Relaxed structures from a DFT study of atomic O adsorbed on bare β-Si3N4(10-10)

They can include metastable forms and reference structures, such as a clean host or a free molecule. Learned potentials proposed many of the starting structures, and made any amorphous part.

A slab (H12N48OSi36), relaxed in r2SCAN+rVV10 with the first 48 atoms held:
97
Lattice="11.5584 0 0 -1.5723 11.451 0 0 0 23" pbc="T T F"
H 10.957 0.417 5
H 8.768 2.325 5
H 6.58 4.234 5
H 4.391 6.143 5
H 2.203 8.051 5
H 0.014 9.96 5
H 4.838 0.961 6.159
H 2.649 2.869 6.159
H 0.461 4.778 6.159
H 9.831 6.686 6.159
H 7.642 8.595 6.159
H 5.454 10.504 6.159
Si 10.872 0.317 6.477
Si 8.683 2.225 6.477
Si 6.495 4.134 6.477
Si 4.306 6.042 6.477
Si 2.118 7.951 6.477
Si -0.071 9.859 6.477
N 5.232 0.477 6.955
N 9.247 0.663 6.975
N 3.044 2.386 6.955
N 7.058 2.571 6.975
N 0.855 4.294 6.955
N 4.87 4.48 6.975
N 10.225 6.203 6.955
N 2.681 6.388 6.975
N 8.037 8.111 6.955
N 0.493 8.297 6.975
N 5.848 10.02 6.955
N 9.863 10.205 6.975
N 0.355 1.511 7.179
N 9.725 3.42 7.179
N 7.536 5.328 7.179
N 5.348 7.237 7.179
N 3.159 9.145 7.179
N 0.971 11.054 7.179
Si 1.998 1.187 7.629
Si -0.191 3.095 7.629
Si 9.18 5.003 7.629
Si 6.991 6.912 7.629
Si 4.803 8.82 7.629
Si 2.614 10.729 7.629
Si 6.138 1.516 7.997
Si 3.95 3.425 7.997
Si 1.761 5.333 7.997
Si -0.427 7.242 7.997
Si 8.943 9.15 7.997
Si 6.754 11.059 7.997
N 5.087 2.538 8.941
N 2.871 4.404 8.939
N 10.048 8.219 8.94
N 7.908 10.172 8.939
N 7.287 0.633 8.951
N 0.671 6.302 8.952
N 5.069 9.013 9.302
N 2.798 10.993 9.303
N 2.025 1.158 9.404
N -0.116 3.137 9.381
N 9.232 5.059 9.382
N 6.981 6.909 9.405
Si 3.907 9.976 10.19
Si 1.133 2.35 10.335
Si 10.495 4.281 10.33
Si 8.282 6.191 10.335
Si 3.34 0.412 10.36
Si 6.065 8.112 10.361
N 2.825 8.741 10.577
Si 7.236 0.564 10.707
Si 5.075 2.581 10.683
Si 2.917 4.496 10.699
Si 0.719 6.347 10.743
Si 10.148 8.272 10.699
Si 7.956 10.148 10.681
N 8.966 0.319 11.138
N 6.761 2.244 11.135
N 4.627 4.238 11.079
N 9.662 9.929 11.079
Si 10.056 1.536 11.236
Si 7.831 3.479 11.236
Si 5.645 5.518 11.201
N 2.4 6.053 11.17
N 0.205 7.973 11.167
Si -0.756 11.101 11.197
N 0.132 1.2 11.326
N 9.46 3.098 11.281
N 7.275 5.051 11.33
N 4.025 1.522 11.395
N 2.04 3.251 11.379
N -0.274 5.204 11.402
N 5.001 7.048 11.387
N 9.051 7.214 11.382
N 7.071 8.947 11.39
N 0.849 10.672 11.382
N 4.682 10.877 11.354
Si 3.28 7.442 11.602
Si 1.472 9.021 11.598
O 2.336 8.19 12.813

A slab (H12N48OSi36), relaxed in r2SCAN+rVV10 with the first 48 atoms held:
97
Lattice="11.5584 0 0 -1.5723 11.451 0 0 0 23" pbc="T T F"
H 10.957 0.417 5
H 8.768 2.325 5
H 6.58 4.234 5
H 4.391 6.143 5
H 2.203 8.051 5
H 0.014 9.96 5
H 4.838 0.961 6.159
H 2.649 2.869 6.159
H 0.461 4.778 6.159
H 9.831 6.686 6.159
H 7.642 8.595 6.159
H 5.454 10.504 6.159
Si 10.872 0.317 6.477
Si 8.683 2.225 6.477
Si 6.495 4.134 6.477
Si 4.306 6.042 6.477
Si 2.118 7.951 6.477
Si -0.071 9.859 6.477
N 5.232 0.477 6.955
N 9.247 0.663 6.975
N 3.044 2.386 6.955
N 7.058 2.571 6.975
N 0.855 4.294 6.955
N 4.87 4.48 6.975
N 10.225 6.203 6.955
N 2.681 6.388 6.975
N 8.037 8.111 6.955
N 0.493 8.297 6.975
N 5.848 10.02 6.955
N 9.863 10.205 6.975
N 0.355 1.511 7.179
N 9.725 3.42 7.179
N 7.536 5.328 7.179
N 5.348 7.237 7.179
N 3.159 9.145 7.179
N 0.971 11.054 7.179
Si 1.998 1.187 7.629
Si -0.191 3.095 7.629
Si 9.18 5.003 7.629
Si 6.991 6.912 7.629
Si 4.803 8.82 7.629
Si 2.614 10.729 7.629
Si 6.138 1.516 7.997
Si 3.95 3.425 7.997
Si 1.761 5.333 7.997
Si -0.427 7.242 7.997
Si 8.943 9.15 7.997
Si 6.754 11.059 7.997
N 7.286 0.633 8.95
N 5.089 2.54 8.943
N 2.869 4.404 8.941
N 10.049 8.22 8.941
N 7.908 10.172 8.941
N 0.669 6.3 8.952
N 5.062 9.009 9.3
N 2.796 10.986 9.302
N 2.049 1.182 9.403
N -0.129 3.127 9.38
N 9.226 5.048 9.38
N 7 6.934 9.404
Si 3.908 9.975 10.18
Si 1.135 2.353 10.337
Si 10.492 4.278 10.322
Si 8.285 6.193 10.337
Si 3.344 0.412 10.363
Si 6.064 8.116 10.366
N 2.834 8.751 10.598
Si 7.254 0.583 10.7
Si 5.079 2.564 10.689
Si 2.897 4.495 10.705
Si 0.735 6.365 10.735
Si 10.148 8.252 10.705
Si 7.941 10.151 10.686
N 8.974 0.337 11.128
N 6.776 2.251 11.13
N 4.609 4.219 11.094
N 9.645 9.909 11.095
Si 10.068 1.549 11.224
Si 7.84 3.489 11.23
Si 5.627 5.5 11.222
N 2.406 6.066 11.166
N 0.216 7.98 11.164
Si -0.771 11.081 11.222
N 0.137 1.189 11.318
N 9.471 3.111 11.294
N 7.262 5.053 11.322
N 4.091 1.46 11.406
N 1.955 3.312 11.388
N -0.266 5.211 11.402
N 5.002 7.039 11.387
N 9.115 7.146 11.388
N 7.001 9.004 11.403
N 0.84 10.671 11.383
N 4.697 10.881 11.355
Si 3.285 7.447 11.613
Si 1.476 9.028 11.609
O 2.336 8.19 12.825

A slab (H12N48Si36), relaxed in r2SCAN+rVV10 with the first 48 atoms held:
96
Lattice="11.5584 0 0 -1.5723 11.451 0 0 0 23" pbc="T T F"
H 10.957 0.417 5
H 8.768 2.325 5
H 6.58 4.234 5
H 4.391 6.143 5
H 2.203 8.051 5
H 0.014 9.96 5
H 4.838 0.961 6.159
H 2.649 2.869 6.159
H 0.461 4.778 6.159
H 9.831 6.686 6.159
H 7.642 8.595 6.159
H 5.454 10.504 6.159
Si 10.872 0.317 6.477
Si 8.683 2.225 6.477
Si 6.495 4.134 6.477
Si 4.306 6.042 6.477
Si 2.118 7.951 6.477
Si -0.071 9.859 6.477
N 5.232 0.477 6.955
N 9.247 0.663 6.975
N 3.044 2.386 6.955
N 7.058 2.571 6.975
N 0.855 4.294 6.955
N 4.87 4.48 6.975
N 10.225 6.203 6.955
N 2.681 6.388 6.975
N 8.037 8.111 6.955
N 0.493 8.297 6.975
N 5.848 10.02 6.955
N 9.863 10.205 6.975
N 0.355 1.511 7.179
N 9.725 3.42 7.179
N 7.536 5.328 7.179
N 5.348 7.237 7.179
N 3.159 9.145 7.179
N 0.971 11.054 7.179
Si 1.998 1.187 7.629
Si -0.191 3.095 7.629
Si 9.18 5.003 7.629
Si 6.991 6.912 7.629
Si 4.803 8.82 7.629
Si 2.614 10.729 7.629
Si 6.138 1.516 7.997
Si 3.95 3.425 7.997
Si 1.761 5.333 7.997
Si -0.427 7.242 7.997
Si 8.943 9.15 7.997
Si 6.754 11.059 7.997
N 7.268 0.612 8.927
N 5.076 2.516 8.924
N 2.888 4.425 8.924
N 0.701 6.336 8.927
N 10.069 8.241 8.924
N 7.881 10.152 8.924
N 2.054 1.226 9.394
N -0.107 3.166 9.379
N 9.263 5.072 9.379
N 7.049 6.954 9.393
N 4.883 8.889 9.38
N 2.697 10.797 9.379
Si 10.564 4.358 10.347
Si 3.997 10.082 10.347
Si 3.388 0.537 10.355
Si 1.188 2.456 10.355
Si 8.381 6.263 10.354
Si 6.182 8.181 10.355
Si 7.317 0.657 10.686
Si 5.132 2.574 10.682
Si 2.948 4.479 10.681
Si 0.752 6.383 10.686
Si 10.125 8.3 10.681
Si 7.942 10.205 10.681
N 9.046 0.429 11.045
N 6.858 2.338 11.044
N 4.681 4.26 11.019
N 2.481 6.155 11.042
N 0.293 8.063 11.043
N 9.676 9.987 11.017
Si 5.76 5.484 11.12
Si -0.804 11.212 11.112
Si 10.119 1.647 11.191
Si 7.932 3.556 11.186
Si 3.555 7.374 11.188
Si 1.366 9.281 11.19
N 0.175 1.298 11.342
N 9.547 3.198 11.337
N 7.365 5.107 11.341
N 5.169 7.023 11.343
N 2.981 8.924 11.341
N 0.801 10.832 11.343
N 4.187 1.478 11.39
N 2.008 3.379 11.39
N -0.191 5.285 11.394
N 9.18 7.204 11.39
N 7.002 9.104 11.389
N 4.801 11.009 11.393
